Relaxed structures from a DFT study of interstitial Si near the interface of SiO2 on Si3N4

They can include metastable forms and reference structures, such as a clean host or a free molecule. Learned potentials proposed many of the starting structures, and made any amorphous part.

A periodic cell (H22N162O150Si195, charge +2), relaxed in HSE06:
529
Lattice="11.3 11.3 0 -11.3 11.3 0 0.0291 0.0511 25.4063" pbc="T T T"
O 6.319 10.145 0.144
Si -4.433 8.627 0.245
Si 6.877 8.624 0.232
O -4.979 10.158 0.174
Si 3.223 9.704 0.309
Si -8.076 9.753 0.321
O -0.801 10.543 0.265
O 10.485 10.587 0.342
O -2.17 17.073 0.296
N 1.848 17.82 0.344
O -2.284 5.878 0.367
N 1.812 6.453 0.354
N -0.574 7.838 0.417
N -0.566 19.182 0.394
Si -1.677 2.246 0.696
Si -1.733 13.462 0.654
O 4.977 5.925 0.788
N -7.105 8.376 0.809
N 4.213 8.359 0.82
O 4.993 17.216 0.774
N 1.683 9.245 0.874
N 1.682 20.596 0.894
O -0.225 2.933 0.957
Si 1.258 13.217 1.039
Si 1.142 2.005 1.068
N 3.771 11.124 1.096
N -7.51 11.152 1.128
O -0.27 14.296 1.109
Si -5.208 16.1 1.069
Si 6.15 16.107 1.067
N -3.038 14.32 1.242
N -3.01 3.092 1.295
Si 3.477 3.794 1.338
Si -5.787 10.895 1.328
Si 5.511 10.901 1.285
Si 3.526 15.14 1.266
Si -1.265 17.927 1.32
Si -1.283 6.598 1.408
O 2.65 13.785 1.544
N 6.258 12.332 1.622
N -5.02 12.306 1.716
O -8.75 13.813 1.69
N -6.203 14.79 1.74
N 5.114 14.815 1.697
N -4.677 7.958 1.825
N 6.673 7.977 1.832
Si -0.683 11.047 1.817
N -2.033 12.122 1.776
N 9.247 12.167 1.835
Si 10.599 11.123 1.903
N -0.089 5.498 2.011
Si 1.537 6.111 1.972
N 0.012 16.913 2.027
Si 1.637 17.504 1.975
N 0.679 12.106 2.14
Si -3.515 12.863 2.125
Si 7.764 12.897 2.079
N 0.663 0.869 2.229
N 2.719 4.933 2.344
N 2.707 16.218 2.294
N -4.184 5.286 2.425
Si -6.27 8.407 2.372
Si 5.065 8.399 2.372
N -4.23 16.589 2.402
Si -0.28 15.317 2.459
Si 1.317 9.161 2.566
Si 1.3 20.534 2.585
Si 5.513 13.456 2.714
Si -3.288 15.22 2.721
Si -3.27 3.891 2.804
N -0.317 9.738 2.832
N -6.101 10.035 2.834
N 5.211 10.04 2.804
Si -5.761 13.461 2.78
N -2.107 18.278 2.823
Si -3.898 6.924 2.948
N -2.143 7.113 2.891
H -1.023 9.019 2.949
Si -7.537 11.018 2.925
Si 3.762 10.992 2.892
Si -3.86 18.218 2.933
N -0.326 21.067 2.871
H -1.011 20.343 3.05
N 1.495 7.525 3.073
N 1.478 18.869 3.07
N -1.709 15.522 3.274
N 7.061 13.847 3.413
N -4.156 13.872 3.442
Si -0.327 4.61 3.463
H 3.754 6.798 3.487
N -8.92 10.19 3.549
N 2.378 10.162 3.517
N 0.872 14.566 3.461
H 3.625 18.162 3.479
N 4.293 12.556 3.62
N -1.819 3.841 3.745
N 4.511 7.436 3.69
N -6.903 7.475 3.679
N -6.978 12.564 3.681
Si 0.688 1.679 3.841
N 0.861 3.41 3.753
Si 0.699 12.876 3.778
Si 2.276 15.493 3.779
Si 2.369 4.219 3.856
Si -1.481 17.165 4.02
H -1.597 1.827 4.101
H -1.549 13.299 4.213
N -0.858 1.236 4.448
N -0.881 12.561 4.378
Si -1.643 6.724 4.531
N -0.142 5.996 4.643
N 6.972 7.3 4.611
N -4.481 7.388 4.567
N 2.416 5.655 4.722
Si 1.347 6.904 4.715
N 2.24 16.893 4.676
Si 1.35 18.293 4.707
N -9.36 12.438 4.923
N 1.936 12.409 4.872
N 3.347 14.806 4.92
N 3.418 3.515 5.005
N -2.867 5.569 5.097
Si -6.061 7.22 5.146
Si -9.422 10.719 5.141
Si 1.87 10.685 5.102
Si -7.794 13.157 5.134
Si 3.493 13.152 5.073
N -2.709 16.695 5.144
N -0.224 17.716 5.123
Si 5.337 7.168 5.175
H 7.375 13.797 5.208
H -3.712 13.998 5.294
Si -2.287 4.032 5.456
H -0.729 14.876 5.457
N 0.286 10.448 5.666
N 0.317 21.681 5.736
N -2.045 7.792 5.842
Si -1.061 11.635 5.765
Si 10.248 11.576 5.793
Si -3.523 6.856 5.908
Si 3.263 16.273 5.857
Si -3.379 18.043 5.939
Si 3.303 4.985 5.958
N 4.872 5.641 6.007
N 8.014 14.051 5.969
Si -2.001 15.368 5.977
N 4.808 16.981 5.965
N -3.116 14.07 6.127
N 2.125 19.009 6.064
N 1.852 7.693 6.192
N 3.028 10.14 6.262
N -8.211 10.187 6.266
N -2.403 10.702 6.288
N 8.867 10.668 6.309
H -0.454 4.99 6.36
H 5.492 10.701 6.415
N 5.064 8.273 6.516
H -5.74 10.692 6.478
N -2.024 18.931 6.528
N -6.189 8.29 6.56
N -1.145 4.31 6.651
N -7.139 12.852 6.716
N 4.096 12.862 6.675
Si 3.353 8.507 6.774
Si -7.863 8.582 6.791
Si -0.776 17.813 6.837
Si -2.006 9.1 6.888
Si -7.017 11.164 7.005
Si 4.224 11.158 6.975
Si -2.123 20.458 7.152
N -0.598 0.89 7.303
N -0.6 12.228 7.283
N 2.308 16.456 7.321
N 2.274 5.165 7.369
N -4.325 6.544 7.372
Si 0.327 10.703 7.376
N -1.482 16.32 7.354
Si -5.53 16.565 7.437
Si 5.73 16.595 7.392
N -4.338 17.834 7.353
Si 0.299 21.983 7.431
Si 1.939 18.107 7.543
Si -3.858 13.804 7.638
Si 7.406 13.847 7.554
N 5.98 14.875 7.62
Si 1.82 6.794 7.728
Si 7.862 10.985 7.739
N -5.264 14.836 7.685
Si 6.29 8.128 7.834
N -3.585 9.162 7.763
N 7.549 9.274 7.825
Si -3.326 10.902 7.776
Si -4.948 8.136 7.855
N -0.546 9.331 7.94
N 6.696 12.245 7.897
N -4.511 12.178 7.968
N 1.583 11.599 8.147
Si -6.659 13.851 8.125
Si 4.59 13.887 8.075
N 0.348 18.305 8.143
N -0.664 20.751 8.119
Si -1.085 3.827 8.25
N -9.711 11.52 8.18
N 0.546 3.181 8.294
N 3.161 7.689 8.305
N 0.448 14.591 8.325
N 3.151 18.998 8.325
Si 0.488 1.52 8.424
Si 0.464 12.881 8.406
N -2.431 2.766 8.518
Si 1.931 4.072 8.638
N -2.396 14.067 8.613
Si -1.15 15.24 8.582
Si 1.883 15.445 8.621
N -7.108 10.833 8.725
N 4.159 10.879 8.695
N 4.872 5.534 8.847
N 4.862 16.859 8.829
N 0.573 6.973 8.921
N -8.084 14.366 8.907
N 3.161 14.426 8.894
N -2.421 11.178 9.21
N 8.773 11.252 9.168
Si 5.595 11.712 9.234
Si 0.235 19.794 9.167
Si 0.228 8.626 9.283
Si -5.661 11.668 9.27
Si -6.998 7.035 9.436
Si 4.275 7.01 9.439
Si -8.742 10.934 9.438
Si 2.545 11.011 9.424
N -5.674 8.149 9.459
N 5.587 8.14 9.451
N -1.107 4.901 9.582
Si -1.913 12.767 9.632
Si 9.352 12.812 9.598
H -6.061 16.277 9.608
H 5.291 16.313 9.567
N -6.249 13.148 9.738
N 5.019 13.205 9.682
N 1.667 9.581 9.845
N 1.667 20.743 9.812
N -0.264 1.263 9.971
N -0.227 12.623 9.982
H -1.953 4.89 10.131
N 1.688 4.853 10.16
Si 0.231 5.767 10.194
N -1.14 15.937 10.157
N 1.678 16.215 10.238
N -4.834 10.642 10.306
N 6.393 10.697 10.303
Si -7.788 13.572 10.441
Si 3.51 13.618 10.417
H -2.038 16.053 10.606
Si -3.256 11.177 10.7
Si 7.98 11.233 10.671
N -8.935 12.238 10.695
N 2.374 12.315 10.682
Si -5.418 9.13 10.849
Si 5.84 9.152 10.818
N -0.264 19.557 10.8
N -0.405 8.693 10.876
Si 0.189 16.487 10.938
N 3.848 6.487 11.029
H -2.514 7.06 11.033
N -2.884 12.876 11.017
N 8.402 12.917 11.008
N 3.899 17.808 11.04
H -2.458 18.089 11.207
Si 0.601 0.788 11.358
Si 2.905 5.022 11.351
Si 1.165 9.217 11.45
Si 0.637 12.159 11.378
Si 3.012 16.353 11.389
Si 1.18 20.367 11.413
N -7.661 14.769 11.715
N 3.668 14.783 11.713
N -0.144 6.27 11.83
Si -1.338 7.553 11.762
O -4.24 8.743 11.927
O 7.044 8.752 11.872
N -6.815 9.157 11.911
N 4.461 9.171 11.904
Si -1.292 18.681 11.868
N -10.419 10.536 12.218
N -2.585 10.754 12.245
N 8.684 10.755 12.189
Si -7.499 7.635 12.347
Si 3.761 7.635 12.309
N 0.934 10.677 12.269
N -0.147 17.372 12.303
N 2.031 8.02 12.379
N 2.057 19.254 12.436
Si -2.221 12.464 12.517
Si 9.072 12.457 12.493
N -0.516 1.532 12.586
N -0.516 12.911 12.597
O 2.216 5.424 12.778
O 2.313 16.691 12.83
Si 1.141 6.626 12.924
O -5.693 16.038 12.921
O 5.58 16.056 12.938
Si -3.851 9.934 13.013
Si 7.423 9.932 12.971
N -5.201 11.064 13.028
N 6.082 11.058 13.025
Si 1.268 17.893 13.148
Si -6.774 14.837 13.246
N -1.699 8.173 13.316
Si -6.677 10.241 13.306
Si 4.605 10.238 13.306
Si 4.539 14.827 13.269
N -1.669 19.511 13.3
O -8.061 11.072 13.442
H -1.165 20.381 13.418
H -1.117 8.974 13.531
O 3.258 11.124 13.504
O -5.888 13.541 13.569
O 5.434 13.542 13.572
N 4.669 7.052 13.735
Si -9.612 10.671 13.739
O -3.252 12.937 13.696
O 8.052 12.905 13.693
N -6.65 7.053 13.792
Si 1.701 10.742 13.79
Si -5.287 5.96 13.936
O -3.851 6.758 13.893
Si -5.273 17.268 13.894
O -3.818 18.062 13.859
Si 6.514 12.431 13.957
Si -4.791 12.45 13.955
Si 0.132 1.841 14.116
Si 0.128 13.185 14.139
O 1.198 3.043 14.172
O 1.222 14.366 14.168
O 0.827 6.895 14.5
Si -2.887 7.941 14.526
Si -2.876 19.258 14.507
O 3.602 3.732 14.604
N 7.567 9.444 14.623
O -10.362 11.811 14.559
O 0.913 11.856 14.617
O 3.618 15.012 14.627
N -3.72 9.448 14.658
O 1.526 9.423 14.668
O 1.007 18.147 14.707
O 1.57 20.692 14.691
N 4.845 9.54 14.884
N -6.431 9.562 14.888
O -1.028 2.12 15.18
Si 4.523 7.91 15.23
O -1.017 13.509 15.203
O -5.088 5.14 15.326
Si -6.728 7.942 15.281
O -5.067 16.473 15.3
Si 2.248 3.273 15.399
Si 1.536 8.018 15.448
Si 2.257 14.567 15.421
O -4.907 11.844 15.467
O 6.379 11.824 15.466
Si -5.001 10.208 15.631
Si 6.277 10.185 15.621
Si 1.63 19.365 15.588
O 3.054 7.612 15.807
O -2.158 19.064 15.934
O -2.183 7.75 15.96
O 3.147 19.003 15.98
O -8.872 13.156 16.22
O 2.427 13.155 16.241
O -5.575 7.402 16.309
O 5.643 7.397 16.311
O 1.536 4.345 16.432
O 1.531 15.644 16.437
Si -4.927 5.953 16.714
Si -4.945 17.274 16.697
Si -1.05 1.978 16.782
O -0.758 5.8 16.816
Si -1.047 13.307 16.801
O -0.78 17.1 16.83
O 0.836 8.24 16.874
O 0.855 19.582 16.963
O -2.545 12.869 17.132
Si -1.973 6.773 17.227
O -5.152 9.968 17.234
O 6.146 9.958 17.232
O 8.761 12.839 17.15
Si -1.979 18.105 17.224
O 0.105 0.969 17.264
O -3.435 6.055 17.327
O 0.09 12.27 17.263
O -3.456 17.423 17.32
Si 0.226 4.652 17.381
Si -9.59 12.216 17.379
Si 1.693 12.191 17.378
Si 0.227 15.969 17.393
O -0.726 3.368 17.494
O -9.307 10.602 17.526
O 1.972 10.575 17.488
O -0.707 14.674 17.555
O -5.79 16.419 17.73
O 5.49 16.437 17.751
Si 1.225 9.249 18.094
Si 1.241 20.603 18.172
O -6.584 14.098 18.386
O 4.677 14.106 18.408
Si -3.312 13.078 18.527
Si 7.979 13.083 18.532
O -1.622 7.494 18.647
Si -5.464 10.774 18.612
Si 5.837 10.77 18.609
O -3.992 14.545 18.612
O 7.277 14.543 18.577
O -1.612 18.838 18.635
O -0.206 9.693 18.716
O -4.452 11.996 18.686
O 6.846 11.992 18.689
O -9.013 12.914 18.723
O 2.264 12.875 18.733
Si -5.465 15.213 18.738
Si 5.811 15.213 18.741
O -6.911 11.473 18.767
O 4.387 11.471 18.766
O -0.194 21.041 18.782
O 0.612 5.055 18.882
O 0.653 16.409 18.873
Si 3.825 12.943 19.146
Si -7.452 12.957 19.136
O 2.101 8.4 19.188
O 2.122 19.75 19.252
Si -1.313 8.83 19.526
Si -1.316 20.157 19.55
O -2.216 12.74 19.66
O 9.051 12.801 19.697
O -2.733 9.551 19.767
O 8.56 9.569 19.776
O -5.261 9.83 19.918
O 6.037 9.84 19.927
O 3.844 6.562 20.209
O -5.539 15.937 20.172
O 5.753 15.922 20.183
O 3.854 17.874 20.229
Si 0.749 4.954 20.484
Si 2.508 7.463 20.466
Si 0.747 16.295 20.476
Si 2.531 18.787 20.505
O 1.852 3.802 20.738
O -7.362 13.407 20.682
O 3.891 13.395 20.698
Si -3.927 9.825 20.839
O 1.819 15.119 20.765
O 1.317 6.429 20.9
Si 7.369 9.846 20.852
O 1.329 17.754 20.924
O -0.673 8.731 21.026
Si 4.846 5.61 21.077
Si 4.853 16.91 21.087
O -0.698 20.04 21.06
Si -2.322 12.258 21.197
Si 8.973 12.291 21.227
O -0.677 15.886 21.211
O -0.635 4.534 21.274
Si 3.146 3.236 21.518
O -3.627 11.309 21.469
O 7.673 11.326 21.488
Si 3.128 14.547 21.523
O -1.057 11.345 21.612
O 10.248 11.366 21.584
O 2.872 8.444 21.716
O -8.389 8.459 21.755
O -2.331 2.403 22.024
O 4.009 4.536 21.962
O -5.49 6.515 21.995
O 5.796 6.53 21.983
O -4.034 8.705 22.002
O 7.261 8.719 22.013
O -2.349 13.695 21.952
O 3.995 15.842 21.963
Si -0.459 9.932 22.117
Si -0.452 21.269 22.118
O -10.172 10.272 22.348
Si -1.3 14.869 22.347
Si -1.25 3.545 22.443
O 1.111 10.247 22.385
O -8.629 13.752 22.826
Si -4.479 7.403 22.874
Si 6.807 7.41 22.867
O 2.648 13.802 22.862
O -0.035 14.036 22.891
O -0.013 2.675 22.994
Si -9.098 9.237 22.966
Si 2.186 9.186 22.962
O -3.193 6.503 23.291
O -3.208 17.801 23.284
O -1.187 9.405 23.459
O -1.162 20.797 23.488
Si 1.347 14.309 23.626
O -2.034 15.589 23.602
Si 1.407 2.921 23.681
O -1.966 4.328 23.672
O 1.459 4.597 23.768
O 1.279 8.125 23.794
O 1.401 15.972 23.772
O 1.287 19.479 23.795
O 3.675 6.53 24.007
O 3.687 17.864 23.985
O 3.219 9.805 24.067
O -8.084 9.866 24.08
Si -2.953 5.361 24.425
N -5.187 7.8 24.389
N 6.109 7.784 24.392
Si -2.974 16.639 24.39
Si 2.553 5.478 24.59
Si 2.547 16.838 24.56
H -1.515 13.132 24.672
H 9.531 13.117 24.729
O 1.491 1.872 24.916
O 1.27 13.251 24.872
O -4.368 4.772 25.006
Si -1.344 9.209 25.043
O -4.375 16.075 25.027
Si -6.589 7.175 25.124
Si 4.701 7.162 25.123
O 3.35 15.551 25.135
Si -1.342 20.587 25.067
O 3.373 4.216 25.199
O 8.452 8.848 25.334
Si 1.083 7.962 25.38
O -2.859 8.867 25.357
Si 1.098 19.327 25.381
